Trigonal FrAgSnF6 from first principles

This crystal was modelled from FrAgTiF6 (P312; itself a constructed crystal) by replacing Ti by Sn.

How was it computed?
HSE06: hybrid DFT (our DFT code), gave the structure
r2SCAN: meta-GGA DFT (our DFT code), relaxed for itself
PET-MAD-S 1.6: machine-learned potential, relaxed for itself
r2SCAN+rVV10: meta-GGA DFT (our DFT code), relaxed for itself

Computing times, on virtual CPUs of a shared AMD EPYC server
Method | k-points | One run
HSE06 (our DFT code) | 5×5×4 | 86 s on 4 CPUs
r2SCAN (our DFT code) | 5×5×4 | 47 s on 1 CPU
r2SCAN+rVV10 (our DFT code) | 5×5×4 | 26 s on 1 CPU
HSEsol (our DFT code) | 3×3×3 | 1.7 min on 1 CPU
HSE06+BSE (VASP) | 6×6×5 | not given
PET-MAD-S 1.6 | n/a | under 1 s on 1 CPU
One run is the wall time to compute the 9-atom cell from scratch, at fixed geometry with those k-points, plus any analysis of its bands, orbitals and charges, which differs between methods. Semilocal runs correct the energies, forces and stresses of HSEsol (our DFT code) for a coarse k-mesh, and a single run's time leaves them out. The time of a method with +BSE in its name includes its semilocal bands and screening, but not the run whose gap it borrows.

What does the calculation predict?
Property | HSE06 | r2SCAN | PET-MAD-S 1.6 | r2SCAN+rVV10
Band gap (eV) | 4.72 | 3.09 | n/a | 2.97
Formation energy (eV/atom) | −2.415 | −2.503 | −2.502 | −2.512
Volume per atom (Å³) | 23.09 | 22.42 | 22.29 | 21.76
Bulk modulus (GPa) | n/a | n/a | 28 | n/a
Harmonic-mean electron mass (m_e) | 0.590 | 0.602 | n/a | 0.580
Shear modulus (GPa) | n/a | n/a | 4 | n/a
Debye temperature from elasticity (K) | n/a | n/a | 107 | n/a

In HSE06 the gap is direct. The hybrid HSEsol in our DFT code disagrees on the Debye temperature from elasticity, giving 140 K. Excitons were added by the Bethe-Salpeter equation (HSE06+BSE, in VASP), on r2SCAN bands moved rigidly to the gap of HSE06. In tests, such excitons' binding energies lay 10 to 90% above those of published calculations. The ions are held still. In a polar crystal their screening weakens the real binding, at times severalfold if it is well under 1 eV. In HSE06+BSE, the lowest direct exciton's binding energy is 2.98 eV. The binding energy counts from the smallest direct gap, and that exciton is dark or weak.

What is known of its stability?
At 0 K, PBEsol in our DFT code finds no imaginary vibration at the zone centre, though PET-MAD-S 1.6 finds a vibration that is very soft or unstable.

Where are the atoms?
Trigonal, P312 (No. 149), with a = 6.169 Å, c = 6.305 Å
F 6l (0.6513, 0.0627, 0.322)
Sn 1f (2/3, 1/3, 1/2)
Ag 1d (1/3, 2/3, 1/2)
Fr 1a (0, 0, 0)

Fr has 6 F at 3.12 Å; Ag has 6 F at 2.51 Å; Sn has 6 F at 1.98 Å.